Relaxed structures from a DFT study of SiF2CH3 adsorbed on Si-terminated CoSi2(111)

They can include metastable forms and reference structures, such as a clean host or a free molecule. Learned potentials proposed many of the starting structures, and made any amorphous part.

A slab (CCo36F2H3Si73), relaxed in rev-vdW-DF2 with the first 54 atoms held:
115
Lattice="11.3475 0 0 -5.6737 9.8272 0 0 0 27.5" pbc="T T F"
Si 0 2.184 6
Si 3.783 2.184 6
Si 7.565 2.184 6
Si -1.891 5.46 6
Si 1.891 5.46 6
Si 5.674 5.46 6
Si -3.782 8.735 6
Si 0 8.735 6
Si 3.783 8.735 6
Co 1.891 1.092 6.772
Co 5.674 1.092 6.772
Co 9.456 1.092 6.772
Co 0 4.368 6.772
Co 3.783 4.368 6.772
Co 7.565 4.368 6.772
Co -1.891 7.643 6.772
Co 1.891 7.643 6.772
Co 5.674 7.643 6.772
Si 0 0 7.544
Si 3.783 0 7.544
Si 7.565 0 7.544
Si -1.891 3.276 7.544
Si 1.891 3.276 7.544
Si 5.674 3.276 7.544
Si -3.783 6.552 7.544
Si 0 6.552 7.544
Si 3.783 6.552 7.544
Si 1.891 1.092 9.088
Si 5.674 1.092 9.088
Si 9.456 1.092 9.088
Si 0 4.368 9.088
Si 3.783 4.368 9.088
Si 7.565 4.368 9.088
Si -1.891 7.643 9.088
Si 1.891 7.643 9.088
Si 5.674 7.643 9.088
Co 0 0 9.861
Co 3.783 0 9.861
Co 7.565 0 9.861
Co -1.891 3.276 9.861
Co 1.891 3.276 9.861
Co 5.674 3.276 9.861
Co -3.783 6.552 9.861
Co 0 6.552 9.861
Co 3.783 6.552 9.861
Si 0 2.184 10.633
Si 3.783 2.184 10.633
Si 7.565 2.184 10.633
Si -1.891 5.46 10.633
Si 1.891 5.46 10.633
Si 5.674 5.46 10.633
Si -3.782 8.735 10.633
Si 0 8.735 10.633
Si 3.783 8.735 10.633
Si -1.857 3.26 12.191
Si 1.923 3.258 12.191
Si 5.707 3.258 12.188
Si -3.738 6.527 12.197
Si 0.031 6.53 12.191
Si 3.803 6.525 12.196
Si -5.641 9.823 12.196
Si -1.859 9.808 12.188
Si 1.923 9.809 12.188
Co 3.813 2.167 12.927
Co 7.595 2.168 12.929
Co 5.705 5.442 12.932
Co -3.752 8.718 12.932
Co 0.029 8.718 12.929
Co 3.812 8.718 12.929
Co 0.029 2.188 12.955
Co -1.846 5.434 12.957
Co 1.902 5.432 12.955
Si 1.916 1.081 13.706
Si 5.699 1.078 13.7
Si 9.481 1.079 13.706
Si 3.805 4.352 13.706
Si 7.591 4.352 13.711
Si -1.864 7.629 13.71
Si 1.915 7.629 13.706
Si 5.698 7.63 13.703
Si 0.024 4.354 13.791
Si 3.823 2.161 15.234
Si 7.574 2.161 15.236
Si 5.699 5.444 15.248
Si -3.756 8.723 15.248
Si 0.024 8.74 15.236
Si 3.806 8.723 15.246
Si 0.023 2.188 15.275
Si -1.854 5.439 15.275
Si 1.901 5.438 15.275
Co 1.914 1.083 16.004
Co 5.696 1.079 16.006
Co 9.478 1.081 16.004
Co 3.803 4.353 16.003
Co 7.59 4.353 16.013
Co -1.865 7.629 16.012
Co 1.912 7.631 16.004
Co 5.694 7.632 16.005
Co 0.02 4.357 16.253
Si 1.958 3.237 16.675
Si 9.427 3.232 16.677
Si 5.689 3.264 16.702
Si -3.775 6.548 16.684
Si 3.803 6.544 16.686
Si 0.024 6.6 16.675
Si -5.657 9.814 16.686
Si -1.873 9.82 16.702
Si 1.909 9.817 16.7
Si 0.031 4.357 18.604
F 0.095 2.832 19.173
F 1.412 5.01 19.17
H -2.309 4.77 19.389
H -1.339 6.263 19.459
C -1.312 5.175 19.615
H -1.09 4.981 20.676

A slab (CCo36F2H3Si73), relaxed in rev-vdW-DF2 with the first 54 atoms held:
115
Lattice="11.3475 0 0 -5.6737 9.8272 0 0 0 27.5" pbc="T T F"
Si 0 2.184 6
Si 3.783 2.184 6
Si 7.565 2.184 6
Si -1.891 5.46 6
Si 1.891 5.46 6
Si 5.674 5.46 6
Si -3.782 8.735 6
Si 0 8.735 6
Si 3.783 8.735 6
Co 1.891 1.092 6.772
Co 5.674 1.092 6.772
Co 9.456 1.092 6.772
Co 0 4.368 6.772
Co 3.783 4.368 6.772
Co 7.565 4.368 6.772
Co -1.891 7.643 6.772
Co 1.891 7.643 6.772
Co 5.674 7.643 6.772
Si 0 0 7.544
Si 3.783 0 7.544
Si 7.565 0 7.544
Si -1.891 3.276 7.544
Si 1.891 3.276 7.544
Si 5.674 3.276 7.544
Si -3.783 6.552 7.544
Si 0 6.552 7.544
Si 3.783 6.552 7.544
Si 1.891 1.092 9.088
Si 5.674 1.092 9.088
Si 9.456 1.092 9.088
Si 0 4.368 9.088
Si 3.783 4.368 9.088
Si 7.565 4.368 9.088
Si -1.891 7.643 9.088
Si 1.891 7.643 9.088
Si 5.674 7.643 9.088
Co 0 0 9.861
Co 3.783 0 9.861
Co 7.565 0 9.861
Co -1.891 3.276 9.861
Co 1.891 3.276 9.861
Co 5.674 3.276 9.861
Co -3.783 6.552 9.861
Co 0 6.552 9.861
Co 3.783 6.552 9.861
Si 0 2.184 10.633
Si 3.783 2.184 10.633
Si 7.565 2.184 10.633
Si -1.891 5.46 10.633
Si 1.891 5.46 10.633
Si 5.674 5.46 10.633
Si -3.782 8.735 10.633
Si 0 8.735 10.633
Si 3.783 8.735 10.633
Si -1.859 3.258 12.193
Si 1.924 3.259 12.194
Si 5.706 3.258 12.189
Si -3.748 6.531 12.193
Si 0.031 6.534 12.177
Si 3.813 6.532 12.194
Si -5.641 9.808 12.188
Si -1.856 9.808 12.193
Si 1.923 9.808 12.193
Co 0.029 2.161 12.928
Co 3.813 2.168 12.943
Co 7.592 2.168 12.943
Co 5.703 5.441 12.944
Co -3.756 8.72 12.928
Co 3.817 8.721 12.93
Co -1.862 5.442 12.951
Co 1.92 5.444 12.95
Co 0.031 8.719 12.952
Si 1.916 1.077 13.707
Si 5.698 1.08 13.713
Si 9.48 1.078 13.709
Si 0.024 4.347 13.693
Si 3.807 4.354 13.71
Si 7.588 4.354 13.713
Si -1.872 7.632 13.696
Si 1.921 7.632 13.698
Si 5.699 7.63 13.709
Si 0.025 2.157 15.24
Si -3.768 8.727 15.241
Si 3.817 8.726 15.241
Si 3.805 2.17 15.26
Si 7.592 2.17 15.259
Si -1.863 5.449 15.274
Si 1.912 5.449 15.275
Si 5.699 5.449 15.261
Si 0.025 8.72 15.275
Co 1.908 1.076 16.012
Co 5.696 1.08 16.021
Co 9.484 1.076 16.013
Co 0.022 4.331 15.977
Co 3.804 4.357 16.015
Co 7.589 4.356 16.019
Co -1.885 7.642 15.982
Co 1.931 7.643 15.986
Co 5.697 7.637 16.015
Si -1.871 3.257 16.674
Si 1.907 3.258 16.673
Si 5.69 3.268 16.687
Si -3.769 6.549 16.678
Si 0.018 6.542 16.679
Si 3.804 6.549 16.677
Si -5.657 9.818 16.704
Si -1.883 9.821 16.672
Si 1.919 9.821 16.672
Si 0.026 6.393 19.028
F -1.251 5.525 19.488
F 1.318 5.543 19.48
H -0.896 8.568 19.738
H 0.888 8.61 19.689
C 0.017 7.997 19.959
H 0.052 7.79 21.04

A slab (CCo36F2H3Si73), relaxed in rev-vdW-DF2 with the first 54 atoms held:
115
Lattice="11.3475 0 0 -5.6737 9.8272 0 0 0 27.5" pbc="T T F"
Si 0 2.184 6
Si 3.783 2.184 6
Si 7.565 2.184 6
Si -1.891 5.46 6
Si 1.891 5.46 6
Si 5.674 5.46 6
Si -3.782 8.735 6
Si 0 8.735 6
Si 3.783 8.735 6
Co 1.891 1.092 6.772
Co 5.674 1.092 6.772
Co 9.456 1.092 6.772
Co 0 4.368 6.772
Co 3.783 4.368 6.772
Co 7.565 4.368 6.772
Co -1.891 7.643 6.772
Co 1.891 7.643 6.772
Co 5.674 7.643 6.772
Si 0 0 7.544
Si 3.783 0 7.544
Si 7.565 0 7.544
Si -1.891 3.276 7.544
Si 1.891 3.276 7.544
Si 5.674 3.276 7.544
Si -3.783 6.552 7.544
Si 0 6.552 7.544
Si 3.783 6.552 7.544
Si 1.891 1.092 9.088
Si 5.674 1.092 9.088
Si 9.456 1.092 9.088
Si 0 4.368 9.088
Si 3.783 4.368 9.088
Si 7.565 4.368 9.088
Si -1.891 7.643 9.088
Si 1.891 7.643 9.088
Si 5.674 7.643 9.088
Co 0 0 9.861
Co 3.783 0 9.861
Co 7.565 0 9.861
Co -1.891 3.276 9.861
Co 1.891 3.276 9.861
Co 5.674 3.276 9.861
Co -3.783 6.552 9.861
Co 0 6.552 9.861
Co 3.783 6.552 9.861
Si 0 2.184 10.633
Si 3.783 2.184 10.633
Si 7.565 2.184 10.633
Si -1.891 5.46 10.633
Si 1.891 5.46 10.633
Si 5.674 5.46 10.633
Si -3.782 8.735 10.633
Si 0 8.735 10.633
Si 3.783 8.735 10.633
Si -1.86 3.257 12.189
Si 1.923 3.258 12.193
Si 5.706 3.259 12.194
Si -3.752 6.531 12.194
Si 0.034 6.53 12.193
Si 3.813 6.533 12.177
Si -5.643 9.808 12.193
Si -1.858 9.808 12.188
Si 1.926 9.808 12.193
Co 0.027 2.168 12.943
Co 3.812 2.161 12.93
Co 7.595 2.168 12.944
Co -1.862 5.441 12.943
Co -3.748 8.722 12.928
Co 0.026 8.72 12.928
Co 1.921 5.441 12.952
Co 5.702 5.443 12.95
Co 3.813 8.719 12.951
Si 1.915 1.078 13.709
Si 5.698 1.077 13.709
Si 9.48 1.079 13.713
Si 3.807 4.347 13.698
Si 0.022 4.353 13.713
Si 7.589 4.353 13.71
Si -1.867 7.629 13.707
Si 1.911 7.632 13.696
Si 5.703 7.632 13.693
Si 3.807 2.158 15.241
Si -3.747 8.727 15.24
Si 0.015 8.727 15.241
Si 0.026 2.168 15.259
Si 7.587 2.168 15.261
Si -1.867 5.447 15.26
Si 1.917 5.446 15.275
Si 5.693 5.447 15.275
Si 3.806 8.717 15.274
Co 1.919 1.075 16.014
Co 5.691 1.075 16.015
Co 9.478 1.077 16.019
Co 3.803 4.333 15.986
Co 0.021 4.354 16.021
Co 7.585 4.355 16.015
Co -1.869 7.637 16.012
Co 1.895 7.639 15.982
Co 5.716 7.643 15.977
Si -1.877 3.265 16.687
Si 1.91 3.255 16.672
Si 5.687 3.258 16.677
Si -3.759 6.547 16.673
Si 0.01 6.548 16.672
Si 3.8 6.541 16.679
Si -5.647 9.819 16.674
Si -1.875 9.817 16.704
Si 1.9 9.817 16.678
Si 3.927 6.611 19.028
F 5.31 5.919 19.484
F 4.038 8.151 19.486
H 2.451 4.75 19.702
H 1.578 6.307 19.721
C 2.533 5.816 19.958
H 2.718 5.906 21.039
